Relaxed structures from a DFT study of interstitial N at the coincidence interface of NiAl(110) with two sheets of graphene

They can include metastable forms and reference structures, such as a clean host or a free molecule. Learned potentials proposed many of the starting structures, and made any amorphous part.

A periodic cell (Al54C80NNi54), relaxed in r2SCAN+rVV10 with the first 58 atoms held:
189
Lattice="8.5725 0 0 0 12.1234 0 -4.1205 0 20.717" pbc="T T T"
C -2.242 1.199 15.523
C -0.816 1.199 15.523
C 2.044 1.199 15.521
C 3.47 1.199 15.521
C -2.959 2.412 15.52
C -0.099 2.412 15.523
C 1.327 2.412 15.523
C 4.187 2.412 15.52
C -2.242 3.624 15.518
C -0.817 3.624 15.521
C 2.045 3.624 15.52
C 3.47 3.624 15.517
C -2.959 4.836 15.518
C -0.098 4.836 15.52
C 1.327 4.836 15.518
C 4.188 4.836 15.517
C -2.242 6.049 15.521
C -0.816 6.049 15.519
C 2.044 6.049 15.517
C 3.47 6.049 15.518
C -2.959 7.262 15.518
C -0.098 7.261 15.52
C 1.327 7.261 15.518
C 4.188 7.262 15.517
C -2.242 8.473 15.518
C -0.817 8.473 15.521
C 2.045 8.473 15.52
C 3.47 8.473 15.517
C -2.959 9.685 15.52
C -0.099 9.686 15.523
C 1.327 9.686 15.523
C 4.187 9.686 15.52
C -2.242 10.898 15.523
C -0.816 10.898 15.523
C 2.044 10.899 15.521
C 3.47 10.899 15.521
C -2.96 12.11 15.522
C -0.098 12.11 15.523
C 1.327 12.11 15.521
C 4.188 12.11 15.52
Al -2.02 2.006 19.077
Al 0.838 2.009 19.075
Al 3.696 2.007 19.075
Al -2.019 6.049 19.073
Al 0.839 6.049 19.079
Al 3.695 6.049 19.073
Al -2.02 10.091 19.077
Al 0.838 10.088 19.075
Al 3.696 10.09 19.075
Ni -3.449 4.03 19.255
Ni -0.593 4.028 19.253
Ni 2.267 4.027 19.254
Ni -3.449 8.068 19.255
Ni -0.593 8.07 19.253
Ni 2.267 8.07 19.254
Ni -3.45 12.11 19.255
Ni -0.588 12.11 19.254
Ni 2.263 12.11 19.255
Al 2.103 4.027 0.45
Al 4.958 4.03 0.448
Al 2.103 12.111 0.45
Al 7.813 12.111 0.45
Ni 0.672 2.007 0.473
Ni 3.534 2.007 0.476
Ni 6.383 2.007 0.476
Al 7.814 4.027 0.45
Ni 0.672 6.044 0.473
Ni 3.527 6.05 0.474
Ni 6.389 6.051 0.474
Al 2.097 8.069 0.454
Al 4.958 8.069 0.452
Al 7.819 8.069 0.454
Ni 0.672 10.094 0.474
Ni 3.528 10.087 0.475
Ni 6.389 10.087 0.474
Al 4.958 12.108 0.45
Al 2.115 2.007 2.482
Al 4.959 2.007 2.492
Al 7.803 2.007 2.482
Ni 0.672 4.021 2.46
Ni 3.537 4.028 2.466
Ni 6.38 4.028 2.466
Al 2.098 6.047 2.484
Al 7.82 6.047 2.484
Al 4.959 6.052 2.479
Ni 0.672 8.069 2.482
Ni 3.524 8.069 2.474
Ni 6.393 8.069 2.474
Al 2.098 10.09 2.484
Al 4.959 10.086 2.48
Al 7.819 10.09 2.484
Ni 0.672 12.116 2.46
Ni 3.537 12.109 2.467
Ni 6.38 12.109 2.467
Ni 0.673 2.007 4.463
Ni 3.555 2.007 4.544
Ni 6.363 2.007 4.544
Al -0.765 4.031 4.488
Al 2.11 4.031 4.488
Al 4.959 4.03 4.514
Ni 0.673 6.051 4.518
Ni 3.535 6.054 4.5
Ni 6.383 6.055 4.5
Al -0.756 8.069 4.511
Al 2.101 8.068 4.511
Al 4.959 8.069 4.495
Ni 0.673 10.086 4.519
Ni 3.535 10.083 4.501
Ni 6.383 10.083 4.501
Al -0.764 12.106 4.488
Al 2.11 12.107 4.488
Al 4.959 12.107 4.515
Al -0.718 2.006 6.462
Al 2.065 2.007 6.463
Ni 3.534 4.023 6.53
Ni 6.386 4.022 6.531
Ni 0.672 4.054 6.469
Al 4.959 6.04 6.514
Al -0.767 6.059 6.527
Al 2.112 6.058 6.528
Ni 0.673 8.069 6.535
Ni 3.551 8.068 6.527
Ni 6.367 8.069 6.527
Al -0.766 10.079 6.528
Al 2.112 10.079 6.528
Al 4.959 10.098 6.515
Ni 0.674 12.083 6.47
Ni 3.532 12.115 6.531
Ni 6.386 12.113 6.529
Al 4.959 2.007 6.634
Ni 0.674 2.006 8.412
Ni 3.569 6.013 8.45
Ni 6.352 6.012 8.447
Ni 0.671 6.103 8.437
Ni 0.675 10.035 8.438
Ni 6.353 10.122 8.449
Ni 3.166 2.007 8.506
Ni 6.753 2.01 8.505
Ni 3.565 10.125 8.45
Al 4.962 0.059 8.642
Al 4.958 3.953 8.646
Al -0.686 4.1 8.623
Al 2.034 4.101 8.618
Al -0.796 8.069 8.631
Al 2.142 8.067 8.627
Al -0.688 12.037 8.619
Al 2.032 12.038 8.626
Al 4.959 8.069 8.66
N 4.96 2.005 8.912
C -0.774 1.19 12.17
C 0.65 1.19 12.17
C 3.512 1.19 12.165
C 4.936 1.19 12.166
C -1.493 2.402 12.166
C 1.369 2.402 12.166
C 2.793 2.402 12.161
C 5.656 2.402 12.164
C -0.774 3.615 12.167
C 0.651 3.614 12.167
C 3.512 3.614 12.16
C 4.937 3.615 12.159
C -1.492 4.828 12.173
C 1.369 4.827 12.17
C 2.794 4.827 12.166
C 5.656 4.828 12.17
C -0.773 6.04 12.181
C 0.65 6.04 12.176
C 3.513 6.039 12.174
C 4.936 6.04 12.179
C -1.493 7.251 12.184
C 1.369 7.252 12.181
C 2.794 7.252 12.18
C 5.655 7.251 12.184
C -0.774 8.464 12.184
C 0.651 8.464 12.185
C 3.512 8.464 12.186
C 4.937 8.464 12.185
C -1.493 9.677 12.186
C 1.369 9.677 12.185
C 2.793 9.676 12.185
C 5.656 9.677 12.187
C -0.774 10.888 12.183
C 0.65 10.888 12.181
C 3.512 10.888 12.181
C 4.936 10.888 12.182
C -1.492 12.101 12.174
C 1.369 12.101 12.173
C 2.794 12.101 12.171
C 5.655 12.101 12.172

A periodic cell (Al54C80NNi54), relaxed in r2SCAN+rVV10 with the first 58 atoms held:
189
Lattice="8.5725 0 0 0 12.1234 0 -4.1205 0 20.717" pbc="T T T"
C -2.242 1.199 15.523
C -0.816 1.199 15.523
C 2.044 1.199 15.521
C 3.47 1.199 15.521
C -2.959 2.412 15.52
C -0.099 2.412 15.523
C 1.327 2.412 15.523
C 4.187 2.412 15.52
C -2.242 3.624 15.518
C -0.817 3.624 15.521
C 2.045 3.624 15.52
C 3.47 3.624 15.517
C -2.959 4.836 15.518
C -0.098 4.836 15.52
C 1.327 4.836 15.518
C 4.188 4.836 15.517
C -2.242 6.049 15.521
C -0.816 6.049 15.519
C 2.044 6.049 15.517
C 3.47 6.049 15.518
C -2.959 7.262 15.518
C -0.098 7.261 15.52
C 1.327 7.261 15.518
C 4.188 7.262 15.517
C -2.242 8.473 15.518
C -0.817 8.473 15.521
C 2.045 8.473 15.52
C 3.47 8.473 15.517
C -2.959 9.685 15.52
C -0.099 9.686 15.523
C 1.327 9.686 15.523
C 4.187 9.686 15.52
C -2.242 10.898 15.523
C -0.816 10.898 15.523
C 2.044 10.899 15.521
C 3.47 10.899 15.521
C -2.96 12.11 15.522
C -0.098 12.11 15.523
C 1.327 12.11 15.521
C 4.188 12.11 15.52
Al -2.02 2.006 19.077
Al 0.838 2.009 19.075
Al 3.696 2.007 19.075
Al -2.019 6.049 19.073
Al 0.839 6.049 19.079
Al 3.695 6.049 19.073
Al -2.02 10.091 19.077
Al 0.838 10.088 19.075
Al 3.696 10.09 19.075
Ni -3.449 4.03 19.255
Ni -0.593 4.028 19.253
Ni 2.267 4.027 19.254
Ni -3.449 8.068 19.255
Ni -0.593 8.07 19.253
Ni 2.267 8.07 19.254
Ni -3.45 12.11 19.255
Ni -0.588 12.11 19.254
Ni 2.263 12.11 19.255
Al 4.959 4.029 0.45
Al 7.815 4.026 0.449
Al 4.959 8.068 0.449
Al 7.815 8.071 0.449
Ni 0.673 2.005 0.474
Ni 3.529 2.012 0.474
Ni 6.385 2.006 0.474
Al 2.098 4.029 0.45
Ni 0.668 6.049 0.476
Ni 3.528 6.049 0.473
Ni 6.391 6.049 0.476
Al 2.098 8.068 0.45
Ni 0.673 10.092 0.474
Ni 3.529 10.085 0.474
Ni 6.384 10.091 0.474
Al 2.104 12.11 0.454
Al 4.954 12.11 0.456
Al 7.814 12.11 0.453
Al 2.103 2.009 2.484
Al 4.954 2.009 2.484
Al 7.814 2.004 2.48
Ni 0.664 4.027 2.467
Ni 3.528 4.034 2.461
Ni 6.393 4.028 2.466
Al 2.086 6.048 2.482
Al 4.971 6.049 2.482
Al 7.815 6.049 2.492
Ni 0.664 8.07 2.467
Ni 3.528 8.063 2.461
Ni 6.393 8.07 2.466
Al 2.103 10.089 2.484
Al 4.954 10.089 2.484
Al 7.815 10.093 2.48
Ni 0.677 12.11 2.474
Ni 3.528 12.11 2.482
Ni 6.38 12.11 2.475
Ni 0.666 2.001 4.501
Ni 3.529 2.005 4.519
Ni 6.39 2.001 4.502
Al -0.759 4.025 4.515
Al 2.091 4.025 4.489
Al 4.966 4.025 4.488
Ni 0.646 6.048 4.543
Ni 3.528 6.049 4.463
Ni 6.41 6.049 4.543
Al -0.758 8.072 4.515
Al 2.09 8.072 4.489
Al 4.966 8.072 4.488
Ni 0.666 10.096 4.501
Ni 3.528 10.092 4.519
Ni 6.39 10.096 4.501
Al -0.758 12.11 4.495
Al 2.1 12.111 4.511
Al 4.956 12.11 4.511
Al -0.758 2.016 6.515
Al 2.088 1.997 6.528
Al 4.967 1.997 6.529
Ni 0.666 4.032 6.531
Ni 3.529 4.001 6.47
Ni 6.388 4.033 6.532
Al 2.136 6.048 6.463
Al 4.918 6.049 6.461
Ni 0.667 8.064 6.532
Ni 3.528 8.096 6.47
Ni 6.388 8.065 6.531
Al -0.758 10.082 6.515
Al 2.088 10.1 6.528
Al 4.967 10.1 6.529
Ni 0.651 12.111 6.528
Ni 3.527 12.11 6.536
Ni 6.406 12.11 6.528
Al -0.759 6.049 6.633
Ni 0.636 2.042 8.45
Ni 3.526 1.951 8.438
Ni 6.422 2.045 8.45
Ni 3.528 6.049 8.413
Ni 0.635 10.055 8.45
Ni 3.526 10.146 8.438
Ni 6.421 10.053 8.45
Ni 1.032 6.05 8.505
Ni 6.019 6.047 8.503
Al 2.167 3.957 8.617
Al 4.886 3.954 8.625
Al -0.758 4.102 8.646
Al -0.761 7.995 8.646
Al 2.169 8.14 8.619
Al 4.888 8.142 8.623
Al 2.058 12.11 8.633
Al 4.998 12.111 8.63
Al -0.76 12.11 8.657
N -0.761 6.049 8.921
C -1.487 0.007 12.187
C 1.374 0.007 12.183
C 2.799 0.007 12.182
C 5.661 0.007 12.187
C -0.768 1.22 12.187
C 0.656 1.22 12.183
C 3.518 1.22 12.182
C 4.942 1.219 12.185
C -1.488 2.431 12.181
C 1.375 2.431 12.18
C 2.799 2.431 12.181
C 5.661 2.431 12.181
C -0.769 3.643 12.173
C 0.657 3.644 12.174
C 3.518 3.644 12.176
C 4.942 3.643 12.174
C -1.487 4.857 12.171
C 1.375 4.856 12.172
C 2.8 4.856 12.172
C 5.661 4.857 12.17
C -0.768 6.068 12.174
C 0.656 6.068 12.172
C 3.519 6.068 12.171
C 4.942 6.068 12.17
C -1.487 7.28 12.171
C 1.375 7.281 12.172
C 2.8 7.281 12.172
C 5.661 7.28 12.171
C -0.769 8.494 12.174
C 0.657 8.493 12.175
C 3.518 8.493 12.177
C 4.943 8.494 12.174
C -1.488 9.706 12.182
C 1.375 9.706 12.181
C 2.799 9.706 12.181
C 5.661 9.706 12.182
C -0.768 10.918 12.187
C 0.656 10.917 12.184
C 3.518 10.918 12.183
C 4.942 10.918 12.185

A periodic cell (Al54C80NNi54), relaxed in r2SCAN+rVV10 with the first 58 atoms held:
189
Lattice="8.5725 0 0 0 12.1234 0 -4.1205 0 20.717" pbc="T T T"
C -2.242 1.199 15.523
C -0.816 1.199 15.523
C 2.044 1.199 15.521
C 3.47 1.199 15.521
C -2.959 2.412 15.52
C -0.099 2.412 15.523
C 1.327 2.412 15.523
C 4.187 2.412 15.52
C -2.242 3.624 15.518
C -0.817 3.624 15.521
C 2.045 3.624 15.52
C 3.47 3.624 15.517
C -2.959 4.836 15.518
C -0.098 4.836 15.52
C 1.327 4.836 15.518
C 4.188 4.836 15.517
C -2.242 6.049 15.521
C -0.816 6.049 15.519
C 2.044 6.049 15.517
C 3.47 6.049 15.518
C -2.959 7.262 15.518
C -0.098 7.261 15.52
C 1.327 7.261 15.518
C 4.188 7.262 15.517
C -2.242 8.473 15.518
C -0.817 8.473 15.521
C 2.045 8.473 15.52
C 3.47 8.473 15.517
C -2.959 9.685 15.52
C -0.099 9.686 15.523
C 1.327 9.686 15.523
C 4.187 9.686 15.52
C -2.242 10.898 15.523
C -0.816 10.898 15.523
C 2.044 10.899 15.521
C 3.47 10.899 15.521
C -2.96 12.11 15.522
C -0.098 12.11 15.523
C 1.327 12.11 15.521
C 4.188 12.11 15.52
Al -2.02 2.006 19.077
Al 0.838 2.009 19.075
Al 3.696 2.007 19.075
Al -2.019 6.049 19.073
Al 0.839 6.049 19.079
Al 3.695 6.049 19.073
Al -2.02 10.091 19.077
Al 0.838 10.088 19.075
Al 3.696 10.09 19.075
Ni -3.449 4.03 19.255
Ni -0.593 4.028 19.253
Ni 2.267 4.027 19.254
Ni -3.449 8.068 19.255
Ni -0.593 8.07 19.253
Ni 2.267 8.07 19.254
Ni -3.45 12.11 19.255
Ni -0.588 12.11 19.254
Ni 2.263 12.11 19.255
Al 2.101 4.029 0.449
Al 4.956 4.027 0.45
Al 2.101 12.107 0.449
Ni 0.676 2.007 0.476
Ni 3.526 2.007 0.476
Ni 6.387 2.007 0.473
Al 7.818 4.027 0.45
Ni 0.67 6.05 0.474
Ni 6.388 6.044 0.474
Ni 3.53 6.05 0.474
Al 2.101 8.069 0.453
Al 4.961 8.068 0.454
Al 7.812 8.069 0.455
Ni 0.67 10.087 0.474
Ni 3.532 10.087 0.474
Ni 6.387 10.093 0.474
Al 4.956 12.11 0.452
Al 7.817 12.111 0.45
Al 2.101 2.006 2.492
Al 4.945 2.006 2.482
Al 7.829 2.006 2.482
Ni 0.679 4.027 2.466
Ni 3.522 4.027 2.466
Ni 6.387 4.021 2.46
Al 4.961 6.046 2.484
Al 7.813 6.046 2.484
Al 2.101 6.051 2.48
Ni 0.666 8.068 2.474
Ni 3.535 8.068 2.474
Ni 6.387 8.068 2.482
Al 2.101 10.085 2.48
Al 4.962 10.089 2.485
Al 7.813 10.089 2.484
Ni 0.679 12.108 2.467
Ni 3.522 12.108 2.468
Ni 6.387 12.115 2.461
Ni 0.697 2.005 4.543
Ni 3.505 2.005 4.543
Ni 6.387 2.005 4.462
Al -0.748 4.029 4.488
Al 2.101 4.029 4.515
Al 4.95 4.029 4.488
Ni 6.387 6.049 4.518
Ni 0.677 6.052 4.501
Ni 3.525 6.053 4.501
Al -0.757 8.067 4.511
Al 2.101 8.067 4.495
Al 4.959 8.068 4.511
Ni 0.676 10.081 4.502
Ni 3.525 10.082 4.502
Ni 6.387 10.085 4.519
Al -0.748 12.105 4.489
Al 2.101 12.105 4.516
Al 4.95 12.105 4.489
Al -0.794 2.005 6.461
Al 4.996 2.005 6.461
Ni 0.675 4.021 6.529
Ni 3.527 4.021 6.531
Ni 6.387 4.052 6.47
Al 2.101 6.038 6.516
Al -0.746 6.056 6.527
Al 4.948 6.056 6.528
Ni 0.692 8.066 6.528
Ni 3.51 8.067 6.528
Ni 6.387 8.067 6.536
Al -0.745 10.077 6.529
Al 2.101 10.095 6.515
Al 4.947 10.077 6.529
Ni 0.676 12.113 6.533
Ni 3.526 12.112 6.532
Ni 6.387 12.081 6.471
Al 2.101 2.005 6.633
Ni 6.387 2.005 8.412
Ni 6.388 6.1 8.436
Ni 6.386 10.03 8.438
Ni 0.308 2 8.502
Ni 3.894 2.002 8.502
Ni 0.704 6.011 8.451
Ni 3.497 6.01 8.451
Ni 0.711 10.123 8.452
Ni 3.492 10.123 8.451
Al 2.103 0.06 8.649
Al 2.1 3.954 8.64
Al -0.825 4.095 8.623
Al 5.028 4.096 8.624
Al -0.716 8.068 8.632
Al 4.918 8.066 8.632
Al -0.827 12.034 8.622
Al 5.028 12.034 8.622
Al 2.101 8.064 8.655
N 2.101 2.009 8.918
C -1.555 0.008 12.179
C 1.306 0.008 12.169
C 2.732 0.008 12.168
C 5.593 0.008 12.179
C -0.837 1.22 12.179
C 0.587 1.221 12.175
C 3.45 1.221 12.175
C 4.874 1.22 12.178
C -1.556 2.432 12.181
C 1.307 2.432 12.18
C 2.731 2.432 12.18
C 5.593 2.432 12.181
C -0.837 3.645 12.18
C 0.588 3.645 12.18
C 3.449 3.645 12.18
C 4.875 3.645 12.179
C -1.555 4.858 12.184
C 1.306 4.858 12.182
C 2.731 4.858 12.181
C 5.593 4.858 12.184
C -0.836 6.069 12.186
C 0.587 6.069 12.182
C 3.45 6.069 12.182
C 4.874 6.069 12.185
C -1.555 7.281 12.183
C 1.306 7.282 12.182
C 2.731 7.282 12.182
C 5.593 7.281 12.183
C -0.837 8.494 12.18
C 0.588 8.494 12.181
C 3.45 8.494 12.182
C 4.874 8.494 12.18
C -1.556 9.707 12.18
C 1.307 9.707 12.179
C 2.731 9.707 12.179
C 5.593 9.707 12.181
C -0.837 10.918 12.18
C 0.587 10.918 12.174
C 3.45 10.918 12.175
C 4.874 10.918 12.179

A periodic cell (Al54C80NNi54), relaxed in r2SCAN+rVV10 with the first 58 atoms held:
189
Lattice="8.5725 0 0 0 12.1234 0 -4.1205 0 20.717" pbc="T T T"
C -2.242 1.199 15.523
C -0.816 1.199 15.523
C 2.044 1.199 15.521
C 3.47 1.199 15.521
C -2.959 2.412 15.52
C -0.099 2.412 15.523
C 1.327 2.412 15.523
C 4.187 2.412 15.52
C -2.242 3.624 15.518
C -0.817 3.624 15.521
C 2.045 3.624 15.52
C 3.47 3.624 15.517
C -2.959 4.836 15.518
C -0.098 4.836 15.52
C 1.327 4.836 15.518
C 4.188 4.836 15.517
C -2.242 6.049 15.521
C -0.816 6.049 15.519
C 2.044 6.049 15.517
C 3.47 6.049 15.518
C -2.959 7.262 15.518
C -0.098 7.261 15.52
C 1.327 7.261 15.518
C 4.188 7.262 15.517
C -2.242 8.473 15.518
C -0.817 8.473 15.521
C 2.045 8.473 15.52
C 3.47 8.473 15.517
C -2.959 9.685 15.52
C -0.099 9.686 15.523
C 1.327 9.686 15.523
C 4.187 9.686 15.52
C -2.242 10.898 15.523
C -0.816 10.898 15.523
C 2.044 10.899 15.521
C 3.47 10.899 15.521
C -2.96 12.11 15.522
C -0.098 12.11 15.523
C 1.327 12.11 15.521
C 4.188 12.11 15.52
Al -2.02 2.006 19.077
Al 0.838 2.009 19.075
Al 3.696 2.007 19.075
Al -2.019 6.049 19.073
Al 0.839 6.049 19.079
Al 3.695 6.049 19.073
Al -2.02 10.091 19.077
Al 0.838 10.088 19.075
Al 3.696 10.09 19.075
Ni -3.449 4.03 19.255
Ni -0.593 4.028 19.253
Ni 2.267 4.027 19.254
Ni -3.449 8.068 19.255
Ni -0.593 8.07 19.253
Ni 2.267 8.07 19.254
Ni -3.45 12.11 19.255
Ni -0.588 12.11 19.254
Ni 2.263 12.11 19.255
Al 4.958 4.026 0.448
Al 4.958 8.071 0.449
Ni 0.672 2.011 0.474
Ni 3.528 2.005 0.474
Ni 6.389 2.006 0.474
Al 2.103 4.029 0.45
Al 7.814 4.029 0.45
Ni 0.672 6.048 0.473
Ni 3.533 6.048 0.476
Ni 6.384 6.048 0.476
Al 2.103 8.068 0.45
Al 7.814 8.068 0.451
Ni 0.672 10.085 0.474
Ni 3.528 10.091 0.474
Ni 6.389 10.091 0.474
Al 2.098 12.11 0.454
Al 4.958 12.11 0.454
Al 7.819 12.11 0.454
Al 2.098 2.008 2.484
Al 4.959 2.003 2.48
Al 7.819 2.008 2.484
Ni 0.673 4.034 2.461
Ni 3.537 4.027 2.467
Ni 6.38 4.027 2.466
Al 2.115 6.048 2.482
Al 4.959 6.048 2.492
Al 7.803 6.048 2.482
Ni 0.672 8.063 2.461
Ni 3.537 8.069 2.467
Ni 6.38 8.069 2.467
Al 2.098 10.088 2.484
Al 4.959 10.093 2.48
Al 7.819 10.088 2.484
Ni 0.672 12.11 2.482
Ni 3.524 12.11 2.475
Ni 6.393 12.11 2.475
Ni 0.673 2.005 4.519
Ni 3.535 2.001 4.501
Ni 6.383 2.001 4.501
Al -0.765 4.024 4.488
Al 2.11 4.024 4.489
Al 4.959 4.025 4.515
Ni 0.673 6.048 4.463
Ni 3.555 6.048 4.544
Ni 6.363 6.048 4.543
Al -0.765 8.072 4.489
Al 2.11 8.072 4.489
Al 4.959 8.071 4.515
Ni 0.672 10.092 4.519
Ni 3.535 10.095 4.501
Ni 6.383 10.096 4.501
Al -0.755 12.11 4.511
Al 2.101 12.109 4.511
Al 4.959 12.11 4.495
Al -0.766 1.996 6.528
Al 2.112 1.996 6.528
Al 4.959 2.015 6.515
Ni 0.672 4.001 6.47
Ni 3.534 4.032 6.532
Ni 6.385 4.032 6.531
Al -0.718 6.048 6.462
Al 2.065 6.048 6.464
Ni 0.672 8.095 6.47
Ni 3.534 8.064 6.53
Ni 6.386 8.063 6.532
Al -0.766 10.1 6.529
Al 2.112 10.099 6.527
Al 4.959 10.081 6.515
Ni 0.674 12.11 6.536
Ni 3.55 12.109 6.528
Ni 6.367 12.11 6.528
Al 4.96 6.048 6.633
Ni 0.674 1.951 8.438
Ni 3.565 2.041 8.449
Ni 6.352 2.043 8.45
Ni 0.673 6.048 8.414
Ni 0.675 10.145 8.438
Ni 3.565 10.055 8.449
Ni 6.351 10.052 8.45
Ni 3.169 6.047 8.506
Ni 6.754 6.049 8.504
Al -0.687 3.954 8.623
Al 2.032 3.956 8.618
Al 4.962 4.101 8.646
Al 4.959 7.995 8.646
Al -0.686 8.143 8.624
Al 2.034 8.139 8.618
Al -0.797 12.109 8.629
Al 2.143 12.11 8.633
Al 4.961 12.11 8.658
N 4.961 6.048 8.919
C -1.549 0.018 12.187
C 1.313 0.018 12.183
C 2.738 0.018 12.183
C 5.599 0.018 12.188
C -0.83 1.231 12.186
C 0.594 1.231 12.183
C 3.456 1.231 12.184
C 4.88 1.231 12.187
C -1.549 2.442 12.181
C 1.313 2.443 12.181
C 2.737 2.443 12.181
C 5.6 2.442 12.182
C -0.831 3.655 12.174
C 0.594 3.655 12.175
C 3.455 3.655 12.174
C 4.88 3.655 12.171
C -1.549 4.868 12.169
C 1.312 4.868 12.171
C 2.737 4.868 12.17
C 5.599 4.868 12.17
C -0.83 6.08 12.169
C 0.594 6.08 12.169
C 3.456 6.08 12.171
C 4.88 6.08 12.171
C -1.549 7.292 12.169
C 1.312 7.292 12.171
C 2.737 7.292 12.171
C 5.599 7.292 12.17
C -0.831 8.505 12.174
C 0.594 8.505 12.176
C 3.455 8.505 12.175
C 4.881 8.505 12.172
C -1.55 9.717 12.181
C 1.313 9.717 12.181
C 2.737 9.717 12.181
C 5.6 9.718 12.182
C -0.83 10.929 12.186
C 0.594 10.929 12.183
C 3.456 10.929 12.184
C 4.88 10.929 12.187

A periodic cell (Al54C80NNi54), relaxed in r2SCAN+rVV10 with the first 58 atoms held:
189
Lattice="8.5725 0 0 0 12.1234 0 -4.1205 0 20.717" pbc="T T T"
C -2.242 1.199 15.523
C -0.816 1.199 15.523
C 2.044 1.199 15.521
C 3.47 1.199 15.521
C -2.959 2.412 15.52
C -0.099 2.412 15.523
C 1.327 2.412 15.523
C 4.187 2.412 15.52
C -2.242 3.624 15.518
C -0.817 3.624 15.521
C 2.045 3.624 15.52
C 3.47 3.624 15.517
C -2.959 4.836 15.518
C -0.098 4.836 15.52
C 1.327 4.836 15.518
C 4.188 4.836 15.517
C -2.242 6.049 15.521
C -0.816 6.049 15.519
C 2.044 6.049 15.517
C 3.47 6.049 15.518
C -2.959 7.262 15.518
C -0.098 7.261 15.52
C 1.327 7.261 15.518
C 4.188 7.262 15.517
C -2.242 8.473 15.518
C -0.817 8.473 15.521
C 2.045 8.473 15.52
C 3.47 8.473 15.517
C -2.959 9.685 15.52
C -0.099 9.686 15.523
C 1.327 9.686 15.523
C 4.187 9.686 15.52
C -2.242 10.898 15.523
C -0.816 10.898 15.523
C 2.044 10.899 15.521
C 3.47 10.899 15.521
C -2.96 12.11 15.522
C -0.098 12.11 15.523
C 1.327 12.11 15.521
C 4.188 12.11 15.52
Al -2.02 2.006 19.077
Al 0.838 2.009 19.075
Al 3.696 2.007 19.075
Al -2.019 6.049 19.073
Al 0.839 6.049 19.079
Al 3.695 6.049 19.073
Al -2.02 10.091 19.077
Al 0.838 10.088 19.075
Al 3.696 10.09 19.075
Ni -3.449 4.03 19.255
Ni -0.593 4.028 19.253
Ni 2.267 4.027 19.254
Ni -3.449 8.068 19.255
Ni -0.593 8.07 19.253
Ni 2.267 8.07 19.254
Ni -3.45 12.11 19.255
Ni -0.588 12.11 19.254
Ni 2.263 12.11 19.255
Al 2.099 4.027 0.45
Al 4.96 4.027 0.449
Al 7.816 4.03 0.449
Al 2.099 12.111 0.45
Al 7.815 12.108 0.449
Ni 0.668 2.007 0.476
Ni 3.53 2.007 0.473
Ni 6.39 2.007 0.476
Ni 3.529 6.044 0.473
Ni 0.674 6.051 0.474
Ni 6.386 6.05 0.474
Al 2.104 8.069 0.454
Al 4.954 8.069 0.454
Al 7.816 8.069 0.453
Ni 0.674 10.088 0.474
Ni 3.53 10.094 0.474
Ni 6.385 10.087 0.474
Al 4.96 12.111 0.452
Al 2.087 2.007 2.481
Al 4.972 2.007 2.481
Al 7.816 2.007 2.491
Ni 0.665 4.028 2.466
Ni 3.53 4.022 2.46
Ni 6.394 4.029 2.466
Al 2.104 6.047 2.484
Al 4.955 6.047 2.483
Al 7.816 6.052 2.479
Ni 0.678 8.069 2.474
Ni 3.53 8.069 2.481
Ni 6.381 8.069 2.474
Al 2.104 10.09 2.484
Al 4.955 10.09 2.484
Al 7.815 10.086 2.48
Ni 0.665 12.109 2.466
Ni 3.529 12.116 2.461
Ni 6.394 12.109 2.467
Ni 0.647 2.007 4.542
Ni 3.529 2.007 4.461
Ni 6.412 2.007 4.542
Al -0.757 4.031 4.514
Al 2.092 4.031 4.487
Al 4.967 4.031 4.487
Ni 0.667 6.054 4.501
Ni 3.529 6.051 4.518
Ni 6.392 6.054 4.5
Al -0.757 8.069 4.495
Al 2.101 8.069 4.511
Al 4.958 8.069 4.511
Ni 0.667 10.083 4.501
Ni 3.53 10.087 4.519
Ni 6.391 10.083 4.501
Al -0.757 12.107 4.515
Al 2.092 12.106 4.488
Al 4.967 12.107 4.489
Al 2.138 2.007 6.46
Al 4.921 2.007 6.46
Ni 0.67 4.023 6.53
Ni 6.39 4.023 6.529
Ni 3.529 4.054 6.469
Al -0.757 6.04 6.516
Al 2.09 6.059 6.527
Al 4.969 6.058 6.527
Ni 0.652 8.069 6.527
Ni 3.529 8.069 6.536
Ni 6.407 8.069 6.527
Al -0.757 10.098 6.515
Al 2.089 10.079 6.528
Al 4.969 10.079 6.529
Ni 0.668 12.115 6.531
Ni 3.529 12.083 6.469
Ni 6.39 12.115 6.532
Al -0.757 2.007 6.632
Ni 3.53 2.008 8.409
Ni 0.639 6.012 8.45
Ni 6.42 6.013 8.45
Ni 3.53 6.103 8.435
Ni 3.529 10.033 8.437
Ni 1.036 2.005 8.5
Ni 6.024 2.002 8.501
Ni 0.634 10.126 8.45
Ni 6.426 10.126 8.451
Al -0.755 0.064 8.649
Al -0.758 3.955 8.64
Al 2.17 4.098 8.622
Al 4.89 4.097 8.621
Al 2.06 8.069 8.631
Al 4.999 8.07 8.631
Al 2.17 12.037 8.62
Al 4.887 12.037 8.62
Al -0.757 8.066 8.655
N -0.757 2.011 8.921
C -2.248 1.191 12.175
C 0.615 1.191 12.175
C 2.039 1.191 12.179
C 4.9 1.191 12.178
C -1.529 2.403 12.18
C -0.105 2.403 12.18
C 2.758 2.403 12.18
C 4.181 2.403 12.18
C -2.247 3.615 12.181
C 0.614 3.615 12.181
C 2.039 3.615 12.18
C 4.9 3.615 12.179
C -1.529 4.828 12.182
C -0.104 4.828 12.182
C 2.757 4.828 12.184
C 4.182 4.828 12.185
C -2.248 6.04 12.184
C 0.615 6.04 12.184
C 2.038 6.04 12.187
C 4.901 6.04 12.187
C -1.529 7.252 12.184
C -0.104 7.252 12.185
C 2.757 7.252 12.185
C 4.182 7.252 12.185
C -2.247 8.465 12.184
C 0.614 8.465 12.184
C 2.039 8.465 12.183
C 4.9 8.465 12.181
C -1.529 9.677 12.18
C -0.105 9.677 12.181
C 2.758 9.677 12.182
C 4.181 9.677 12.182
C -2.248 10.889 12.175
C 0.615 10.889 12.176
C 2.039 10.889 12.181
C 4.9 10.889 12.18
C -1.53 12.102 12.169
C -0.104 12.102 12.17
C 2.757 12.102 12.178
C 4.182 12.102 12.179
